Relaxed structures from a DFT study of Sn(NMe2)4 adsorbed on 4H-SiC(0001), with one OH on each top Si atom

They can include metastable forms and reference structures, such as a clean host or a free molecule. Learned potentials proposed many of the starting structures, and made any amorphous part.

A slab (C56H48N4O12Si48Sn), relaxed in r2SCAN+rVV10 with the first 36 atoms held:
169
Lattice="10.6518 0 0 -5.3259 9.2248 0 0 0 35" pbc="T T F"
H 0 0 5
H 5.326 0 5
H 2.663 1.538 5
H 7.989 1.538 5
H 0 3.075 5
H 5.326 3.075 5
H -2.663 4.613 5
H 2.663 4.613 5
H 0 6.15 5
H 5.326 6.15 5
H -2.663 7.688 5
H 2.663 7.688 5
C 0 0 6.098
C 5.326 0 6.098
C 2.663 1.537 6.098
C 7.989 1.537 6.098
C 0 3.075 6.098
C 5.326 3.075 6.098
C -2.663 4.612 6.098
C 2.663 4.612 6.098
C 0 6.15 6.098
C 5.326 6.15 6.098
C -2.663 7.687 6.098
C 2.663 7.687 6.098
Si 3.551 0 6.729
Si 8.877 0 6.729
Si 0.888 1.537 6.729
Si 6.213 1.537 6.729
Si -1.775 3.075 6.729
Si 3.551 3.075 6.729
Si 0.888 4.612 6.729
Si 6.213 4.612 6.729
Si -1.775 6.15 6.729
Si 3.551 6.15 6.729
Si -4.438 7.687 6.729
Si 0.888 7.687 6.729
C 3.551 0 8.617
C 8.876 0.002 8.618
C 0.888 1.536 8.616
C 6.215 1.536 8.618
C -1.776 3.076 8.618
C 3.552 3.076 8.616
C 0.888 4.61 8.616
C 6.214 4.611 8.617
C -1.776 6.15 8.617
C 3.552 6.152 8.617
C -4.439 7.687 8.617
C 0.888 7.686 8.615
Si -0.001 0.001 9.247
Si 2.664 1.539 9.243
Si -0.001 3.072 9.246
Si 5.328 3.073 9.248
Si -2.664 4.613 9.249
Si 2.663 4.614 9.243
Si 0 6.148 9.243
Si 5.328 6.149 9.246
Si -2.664 7.687 9.246
Si 2.663 7.69 9.245
Si 0.001 9.223 9.245
Si 7.989 1.54 9.25
C 10.651 -0.001 11.131
C 2.665 1.541 11.124
C 7.989 1.543 11.137
C 0 3.069 11.129
C 5.329 3.071 11.132
C -2.664 4.615 11.135
C 2.663 4.617 11.123
C 0 6.146 11.124
C 5.329 6.146 11.129
C -2.665 7.689 11.13
C 2.662 7.693 11.127
C 0.001 9.22 11.128
Si 1.776 0.006 11.758
Si 7.102 0.007 11.767
Si 4.439 1.531 11.761
Si 9.763 1.534 11.776
Si 1.776 3.08 11.757
Si 7.103 3.08 11.78
Si -0.886 4.606 11.762
Si 4.438 4.608 11.758
Si -3.55 6.152 11.774
Si 1.775 6.156 11.758
Si -0.888 7.68 11.758
Si 4.438 7.682 11.759
C 1.783 0.016 13.647
C 1.783 3.088 13.645
C -0.88 4.598 13.646
C 4.441 4.599 13.643
C 1.781 6.164 13.649
C -0.884 7.669 13.647
C 4.442 7.673 13.645
C 7.106 0.014 13.66
C 4.444 1.52 13.653
C 9.767 1.526 13.677
C 7.106 3.087 13.681
C -3.544 6.159 13.678
Si 7.994 1.548 14.309
Si 2.675 1.555 14.254
Si 0.017 3.065 14.264
Si 5.331 3.063 14.262
Si -2.643 4.621 14.292
Si 2.675 4.628 14.253
Si 0.013 6.131 14.254
Si 5.33 6.131 14.266
Si -2.651 7.706 14.259
Si 2.676 7.702 14.257
Si -5.311 9.202 14.256
Si 0.01 9.203 14.253
O 2.747 1.644 15.91
O 8.123 1.555 15.942
O 0.204 3.037 15.907
O 5.356 3.017 15.907
O -2.392 4.648 15.913
O 2.762 4.703 15.908
O 0.091 6.067 15.909
O 5.357 6.075 15.91
O -2.552 7.823 15.911
O 2.767 7.755 15.912
O -5.186 9.061 15.903
O 0.084 9.104 15.906
H 1.963 2.094 16.27
H 4.548 2.614 16.263
H 1.953 5.076 16.293
H -0.71 5.643 16.265
H 4.572 5.633 16.272
H 1.965 8.133 16.305
H -3.358 8.227 16.277
H 4.693 8.61 16.278
H -0.713 8.678 16.265
H -0.601 2.963 16.442
H 7.351 1.608 16.553
H 7.581 4.691 16.63
H 9.687 1.011 17.803
H 4.657 1.082 18.02
H -2.405 6.667 18.017
H 0.657 1.571 18.143
H 5.895 6.355 18.279
H 1.052 8.684 18.315
N 6.673 1.527 18.401
H 4.972 2.779 18.375
H -1.285 5.353 18.378
N 7.323 4.85 18.505
C -0.343 1.459 18.576
C 5.247 1.759 18.645
H 2.725 9.16 18.627
C -2.232 5.808 18.673
H 5.224 4.801 18.762
C 7.011 0.176 18.851
N -0.86 2.765 18.949
C 6.067 5.478 18.91
Sn 7.807 3.01 19.296
H 0.974 3.734 19.252
H -0.252 0.763 19.428
H 4.96 1.586 19.695
H -2.139 6.173 19.708
C 0.072 3.466 19.819
H 6.839 0.018 19.928
H 6.075 5.811 19.959
H -0.362 4.383 20.218
H 0.395 2.853 20.676
N 7.561 3.057 21.33
H 5.687 4.013 21.295
H 9.247 1.832 21.611
C 6.269 3.337 21.923
C 8.311 2.092 22.11
H 5.666 2.429 22.088
H 7.753 1.158 22.29
H 6.394 3.822 22.902
H 8.567 2.51 23.095

A slab (C56H48N4O12Si48Sn), relaxed in r2SCAN+rVV10 with the first 36 atoms held:
169
Lattice="10.6518 0 0 -5.3259 9.2248 0 0 0 35" pbc="T T F"
H 0 0 5
H 5.326 0 5
H 2.663 1.538 5
H 7.989 1.538 5
H 0 3.075 5
H 5.326 3.075 5
H -2.663 4.613 5
H 2.663 4.613 5
H 0 6.15 5
H 5.326 6.15 5
H -2.663 7.688 5
H 2.663 7.688 5
C 0 0 6.098
C 5.326 0 6.098
C 2.663 1.537 6.098
C 7.989 1.537 6.098
C 0 3.075 6.098
C 5.326 3.075 6.098
C -2.663 4.612 6.098
C 2.663 4.612 6.098
C 0 6.15 6.098
C 5.326 6.15 6.098
C -2.663 7.687 6.098
C 2.663 7.687 6.098
Si 3.551 0 6.729
Si 8.877 0 6.729
Si 0.888 1.537 6.729
Si 6.213 1.537 6.729
Si -1.775 3.075 6.729
Si 3.551 3.075 6.729
Si 0.888 4.612 6.729
Si 6.213 4.612 6.729
Si -1.775 6.15 6.729
Si 3.551 6.15 6.729
Si -4.438 7.687 6.729
Si 0.888 7.687 6.729
C 3.55 0.001 8.616
C 8.877 0.002 8.617
C 0.887 1.538 8.617
C 6.214 1.535 8.617
C -1.775 3.077 8.618
C 3.551 3.076 8.615
C 0.887 4.611 8.617
C 6.215 4.612 8.617
C -1.775 6.151 8.617
C 3.551 6.151 8.615
C -4.438 7.688 8.618
C 0.887 7.685 8.617
Si 0 0 9.248
Si 2.663 1.54 9.245
Si 7.99 1.539 9.247
Si -0.001 3.074 9.249
Si 5.327 3.073 9.244
Si -2.662 4.614 9.248
Si 2.663 4.614 9.244
Si -0.001 6.147 9.248
Si 5.327 6.149 9.245
Si -2.663 7.689 9.247
Si 2.663 7.689 9.243
Si 0 9.222 9.245
C 2.662 1.543 11.126
C 7.99 1.542 11.132
C -0.002 3.072 11.135
C 5.327 3.071 11.125
C -2.661 4.618 11.133
C 2.663 4.617 11.125
C -0.001 6.144 11.133
C 5.327 6.146 11.127
C -2.663 7.692 11.131
C 2.664 7.691 11.124
C -0.001 9.218 11.126
C 5.325 9.224 11.132
Si 1.776 0.008 11.763
Si 7.1 0.004 11.758
Si 4.438 1.531 11.757
Si 9.764 1.535 11.776
Si 1.775 3.082 11.764
Si 7.101 3.082 11.764
Si -0.887 4.606 11.778
Si 4.438 4.606 11.757
Si -3.55 6.156 11.766
Si 1.776 6.156 11.761
Si -0.887 7.679 11.767
Si 4.438 7.682 11.759
C 7.103 0.013 13.645
C 4.444 1.521 13.646
C 4.444 4.597 13.647
C 1.782 6.167 13.647
C 4.444 7.672 13.649
C 1.781 0.02 13.655
C 9.767 1.525 13.677
C 1.779 3.094 13.651
C 7.104 3.094 13.653
C -0.883 4.596 13.678
C -3.546 6.168 13.659
C -0.883 7.668 13.662
Si 2.676 1.562 14.255
Si 7.99 1.554 14.265
Si 0.014 3.058 14.3
Si 5.335 3.057 14.252
Si -2.654 4.631 14.277
Si 2.676 4.634 14.255
Si 0.016 6.13 14.282
Si 5.335 6.132 14.257
Si -2.652 7.708 14.262
Si 2.675 7.707 14.254
Si -5.314 9.206 14.264
Si 0.011 9.207 14.255
O 8.008 1.599 15.909
O 2.768 1.657 15.908
O 0.222 3.017 15.924
O 5.402 2.976 15.906
O -2.593 4.705 15.924
O 2.781 4.736 15.908
O 0.226 6.105 15.908
O 5.411 6.056 15.911
O -2.562 7.8 15.915
O 2.783 7.807 15.907
O -5.215 9.097 15.916
O 0.093 9.151 15.91
H 7.184 1.966 16.266
H 1.985 2.111 16.266
H 4.598 2.58 16.283
H 7.262 5.112 16.3
H 1.985 5.162 16.271
H 4.612 5.653 16.29
H -3.365 8.188 16.299
H 2.005 8.24 16.292
H 4.646 8.669 16.285
H -0.721 8.783 16.29
H -0.454 2.779 16.608
H -0.428 5.788 16.562
H 6.969 3.44 17.904
H 0.904 1.15 18.045
H 9.218 0.442 18.075
H 1.233 6.826 18.058
H -1.019 7.738 18.196
H 6.217 4.988 18.292
N -0.743 2.386 18.45
H 1.327 2.821 18.44
N -0.479 5.759 18.625
H 7.983 1.542 18.681
C 0.652 1.998 18.691
C 6.527 4.017 18.714
H 1.561 5.211 18.686
H -2.365 6.699 18.663
C 9.032 1.26 18.777
C 0.929 6.094 18.814
C -1.318 6.93 18.873
H 5.61 3.501 19.034
Sn -1.212 4.076 19.55
H 0.843 1.697 19.733
H 9.194 0.878 19.797
N 7.444 4.154 19.824
H 1.141 6.531 19.801
H -1.238 7.314 19.902
H 6.649 6.006 20.525
C 6.919 4.997 20.88
H 1.283 4.919 21.239
H 6.009 4.548 21.301
N -0.548 3.911 21.475
H 1.461 3.225 21.732
H 7.647 5.103 21.687
C 0.837 4.128 21.84
H 8.474 2.672 21.954
H -0.598 1.894 22.185
C -1.145 2.848 22.263
H 0.902 4.438 22.892
H -1.155 3.126 23.326

A slab (C56H48N4O12Si48Sn), relaxed in r2SCAN+rVV10 with the first 36 atoms held:
169
Lattice="10.6518 0 0 -5.3259 9.2248 0 0 0 35" pbc="T T F"
H 0 0 5
H 5.326 0 5
H 2.663 1.538 5
H 7.989 1.538 5
H 0 3.075 5
H 5.326 3.075 5
H -2.663 4.613 5
H 2.663 4.613 5
H 0 6.15 5
H 5.326 6.15 5
H -2.663 7.688 5
H 2.663 7.688 5
C 0 0 6.098
C 5.326 0 6.098
C 2.663 1.537 6.098
C 7.989 1.537 6.098
C 0 3.075 6.098
C 5.326 3.075 6.098
C -2.663 4.612 6.098
C 2.663 4.612 6.098
C 0 6.15 6.098
C 5.326 6.15 6.098
C -2.663 7.687 6.098
C 2.663 7.687 6.098
Si 3.551 0 6.729
Si 8.877 0 6.729
Si 0.888 1.537 6.729
Si 6.213 1.537 6.729
Si -1.775 3.075 6.729
Si 3.551 3.075 6.729
Si 0.888 4.612 6.729
Si 6.213 4.612 6.729
Si -1.775 6.15 6.729
Si 3.551 6.15 6.729
Si -4.438 7.687 6.729
Si 0.888 7.687 6.729
C 3.551 0.002 8.617
C 8.876 0 8.617
C 0.889 1.536 8.617
C 6.214 1.537 8.617
C -1.774 3.075 8.616
C 3.551 3.077 8.618
C 0.889 4.611 8.617
C 6.213 4.611 8.617
C -1.774 6.15 8.617
C 3.55 6.151 8.617
C -4.438 7.686 8.615
C 0.887 7.687 8.618
Si 5.326 0 9.247
Si 2.664 1.54 9.248
Si 7.989 1.539 9.245
Si 0.001 3.073 9.245
Si 5.325 3.073 9.247
Si -2.663 4.613 9.244
Si 2.663 4.615 9.249
Si 0.002 6.148 9.248
Si 5.326 6.148 9.245
Si -2.662 7.689 9.242
Si 2.662 7.688 9.249
Si 5.326 9.223 9.244
C 2.664 1.544 11.133
C 7.989 1.542 11.128
C 0.002 3.07 11.128
C 5.326 3.07 11.131
C -2.663 4.616 11.125
C 2.665 4.619 11.135
C 0.003 6.145 11.132
C 5.326 6.145 11.127
C -2.662 7.692 11.122
C 2.661 7.689 11.135
C 0 9.223 11.13
C 5.325 9.22 11.125
Si 1.774 0.005 11.756
Si 7.101 0.007 11.765
Si 4.439 1.534 11.771
Si 9.765 1.531 11.76
Si 1.777 3.086 11.769
Si 7.1 3.081 11.763
Si -0.887 4.605 11.759
Si 4.441 4.606 11.77
Si -3.549 6.157 11.756
Si 1.777 6.153 11.78
Si -0.888 7.683 11.759
Si 4.438 7.681 11.761
C 1.777 0.012 13.642
C -0.883 4.593 13.647
C -3.542 6.167 13.644
C -0.883 7.674 13.645
C 7.107 0.018 13.658
C 4.442 1.523 13.671
C 9.77 1.52 13.652
C 1.78 3.096 13.661
C 7.105 3.09 13.653
C 4.448 4.597 13.659
C 1.781 6.161 13.686
C 4.443 7.671 13.652
Si -2.651 4.631 14.248
Si 2.665 1.552 14.258
Si 8.002 1.559 14.261
Si 0.011 3.057 14.256
Si 5.338 3.058 14.287
Si 2.685 4.624 14.307
Si 0.001 6.131 14.267
Si 5.341 6.133 14.256
Si -2.652 7.707 14.251
Si 2.678 7.708 14.267
Si -5.313 9.205 14.257
Si 0.011 9.203 14.263
O 2.693 1.597 15.902
O 8.091 1.654 15.915
O 0.099 2.971 15.91
O 5.518 2.98 15.926
O -2.556 4.732 15.903
O 2.93 4.652 15.922
O -0.006 6.073 15.912
O 5.48 6.096 15.901
O -2.568 7.788 15.907
O 2.8 7.817 15.915
O -5.22 9.134 15.912
O 0.102 9.092 15.916
H -0.825 5.669 16.247
H 1.875 1.973 16.264
H 7.297 2.08 16.282
H -0.704 2.584 16.298
H 7.316 5.18 16.27
H -3.36 8.205 16.283
H 1.998 8.185 16.317
H -0.68 8.645 16.282
H 4.638 8.731 16.3
H 4.696 5.766 16.369
H 4.768 2.71 16.494
H 2.287 4.636 16.677
H 6.383 4.461 17.918
H 0.997 6.516 17.893
H 3.574 0.355 18.075
H 5.912 1.027 18.112
H -0.134 4.406 18.222
H 6.836 6.131 18.268
H 2.713 6.665 18.271
H 2.319 1.496 18.524
N 1.915 4.729 18.485
N 4.289 2.266 18.557
C 1.782 6.188 18.579
C 6.363 5.233 18.688
C 3.336 1.176 18.756
H 6.37 2.595 18.784
H 0.75 2.993 18.791
C 5.64 1.79 18.852
C 0.67 4.077 18.887
N 4.992 5.541 19.055
Sn 3.648 4.033 19.367
H 6.983 4.902 19.538
H 1.517 6.532 19.592
H 5.385 7.52 19.621
H 3.346 0.785 19.786
H 5.728 1.331 19.849
H 0.375 4.307 19.922
C 4.947 6.607 20.044
H 3.918 6.838 20.329
H 5.506 6.371 20.964
N 3.131 3.665 21.315
H 1.808 5.291 21.448
H 4.51 2.099 21.532
C 4.032 2.877 22.13
C 2.468 4.698 22.084
H 4.827 3.474 22.608
H 3.168 5.39 22.581
H 3.476 2.377 22.935
H 1.847 4.246 22.87

A slab (C56H48N4O12Si48Sn), relaxed in r2SCAN+rVV10 with the first 36 atoms held:
169
Lattice="10.6518 0 0 -5.3259 9.2248 0 0 0 35" pbc="T T F"
H 0 0 5
H 5.326 0 5
H 2.663 1.538 5
H 7.989 1.538 5
H 0 3.075 5
H 5.326 3.075 5
H -2.663 4.613 5
H 2.663 4.613 5
H 0 6.15 5
H 5.326 6.15 5
H -2.663 7.688 5
H 2.663 7.688 5
C 0 0 6.098
C 5.326 0 6.098
C 2.663 1.537 6.098
C 7.989 1.537 6.098
C 0 3.075 6.098
C 5.326 3.075 6.098
C -2.663 4.612 6.098
C 2.663 4.612 6.098
C 0 6.15 6.098
C 5.326 6.15 6.098
C -2.663 7.687 6.098
C 2.663 7.687 6.098
Si 3.551 0 6.729
Si 8.877 0 6.729
Si 0.888 1.537 6.729
Si 6.213 1.537 6.729
Si -1.775 3.075 6.729
Si 3.551 3.075 6.729
Si 0.888 4.612 6.729
Si 6.213 4.612 6.729
Si -1.775 6.15 6.729
Si 3.551 6.15 6.729
Si -4.438 7.687 6.729
Si 0.888 7.687 6.729
C 3.551 -0.001 8.616
C 8.876 0.002 8.618
C 0.888 1.537 8.616
C 6.214 1.536 8.617
C -1.776 3.076 8.618
C 3.552 3.075 8.616
C 0.887 4.61 8.616
C 6.214 4.611 8.618
C -1.776 6.15 8.617
C 3.552 6.151 8.616
C -4.439 7.687 8.617
C 0.887 7.685 8.615
Si -0.001 0.001 9.247
Si 2.664 1.538 9.243
Si -0.001 3.072 9.247
Si 5.328 3.073 9.248
Si -2.664 4.613 9.25
Si 2.664 4.614 9.243
Si -0.001 6.147 9.244
Si 5.327 6.149 9.247
Si -2.664 7.687 9.246
Si 2.663 7.689 9.244
Si 0 9.223 9.244
Si 7.989 1.54 9.25
C 10.65 0 11.13
C 2.664 1.54 11.124
C 7.989 1.544 11.137
C 0 3.069 11.13
C 5.329 3.07 11.132
C -2.663 4.615 11.136
C 2.663 4.616 11.123
C -0.001 6.144 11.126
C 5.328 6.146 11.13
C -2.665 7.689 11.13
C 2.662 7.691 11.125
C 0 9.22 11.126
Si 1.774 0.006 11.761
Si 7.101 0.006 11.762
Si 4.439 1.531 11.76
Si 9.763 1.535 11.777
Si 1.776 3.079 11.757
Si 7.102 3.082 11.78
Si -0.887 4.604 11.767
Si 4.438 4.606 11.76
Si -3.549 6.152 11.773
Si 1.775 6.154 11.755
Si -0.888 7.68 11.757
Si 4.438 7.684 11.758
C 1.783 3.087 13.641
C 4.442 4.598 13.647
C 1.78 6.162 13.646
C -0.884 7.669 13.646
C 4.443 7.676 13.644
C 1.78 0.016 13.652
C 7.104 0.011 13.652
C 4.444 1.519 13.65
C 9.765 1.527 13.678
C 7.104 3.09 13.682
C -0.88 4.595 13.655
C -3.544 6.161 13.675
Si 2.675 7.7 14.247
Si 0.01 9.202 14.25
Si 7.992 1.547 14.295
Si 2.675 1.556 14.253
Si 0.018 3.06 14.282
Si 5.329 3.058 14.269
Si -2.644 4.625 14.296
Si 2.674 4.626 14.252
Si 0.012 6.131 14.251
Si 5.331 6.135 14.258
Si -2.65 7.707 14.26
Si -5.315 9.207 14.264
O 8.083 1.545 15.932
O 2.748 1.648 15.909
O 0.249 3.016 15.905
O 5.357 2.985 15.917
O -2.42 4.68 15.924
O 2.763 4.714 15.908
O 0.078 6.063 15.91
O 5.357 6.084 15.903
O 2.759 7.746 15.902
O -2.545 7.82 15.912
O -5.203 9.093 15.915
O 0.084 9.111 15.905
H 1.96 2.114 16.246
H -0.731 5.632 16.241
H 4.568 2.538 16.266
H 1.95 5.086 16.285
H 4.548 5.676 16.254
H 1.949 8.113 16.287
H -3.345 8.226 16.284
H -0.721 8.702 16.267
H 4.657 8.677 16.291
H 7.268 1.621 16.468
H -0.46 2.925 16.59
H 7.513 4.778 16.601
H 8.231 0.045 18.011
H 5.032 4.226 18.021
H 1.277 8.637 18.227
H 0.804 1.604 18.253
H 1.024 3.917 18.347
H -3.503 6.919 18.312
N -0.812 2.924 18.417
N 7.009 4.844 18.387
H -0.364 4.993 18.397
H 5.234 5.938 18.358
H -1.951 6.111 18.396
H 4.781 0.771 18.456
N 6.749 1.474 18.457
C 7.327 0.142 18.608
H 9.927 0.815 18.596
C 5.568 4.939 18.646
C -0.128 1.695 18.823
C 0.033 4.06 18.793
C -2.971 6.085 18.779
C 5.404 1.47 19.027
H 4.938 2.451 18.959
Sn 7.882 3.093 19.053
H 5.287 4.79 19.699
H 2.218 9.086 19.651
H 0.134 1.685 19.892
H 0.159 4.162 19.881
H -2.941 6.266 19.863
H 5.383 1.153 20.082
N 7.972 3.179 21.109
H 8.911 1.296 21.217
H 6.869 4.951 21.353
C 8.214 1.917 21.784
C 7.039 3.999 21.855
H 7.297 1.327 21.951
H 6.058 3.518 22.012
H 8.665 2.096 22.77
H 7.45 4.221 22.85

The free adsorbate (C8H24N4Sn), relaxed in r2SCAN+rVV10:
37
C8H24N4Sn
Sn 0.044 -0.021 -0.061
C -2.089 -1.185 -1.892
N -1.02 -1.492 -0.967
C -1.245 -2.717 -0.229
H -3.074 -1.095 -1.405
H -2.174 -1.981 -2.644
H -1.881 -0.251 -2.416
H -0.399 -2.933 0.427
H -1.346 -3.563 -0.923
H -2.158 -2.694 0.39
C 3.027 0.192 0.352
N 1.979 -0.484 -0.379
C 2.404 -0.96 -1.678
H 2.65 0.562 1.307
H 3.453 1.046 -0.2
H 3.855 -0.499 0.561
H 2.767 -0.15 -2.333
H 3.225 -1.681 -1.57
H 1.579 -1.465 -2.184
C -1.154 0.723 2.603
N -0.018 0.081 1.974
C 0.473 -1.047 2.741
H -0.871 1.102 3.594
H -1.489 1.576 2.01
H -2.014 0.048 2.749
H 0.834 -0.707 3.721
H 1.31 -1.522 2.225
H -0.296 -1.815 2.927
C -1.86 2.233 -0.8
N -0.521 1.707 -0.963
C 0.473 2.75 -1.118
H -2.579 1.426 -0.642
H -2.168 2.777 -1.704
H -1.95 2.935 0.045
H 0.514 3.442 -0.26
H 0.254 3.351 -2.011
H 1.465 2.314 -1.248
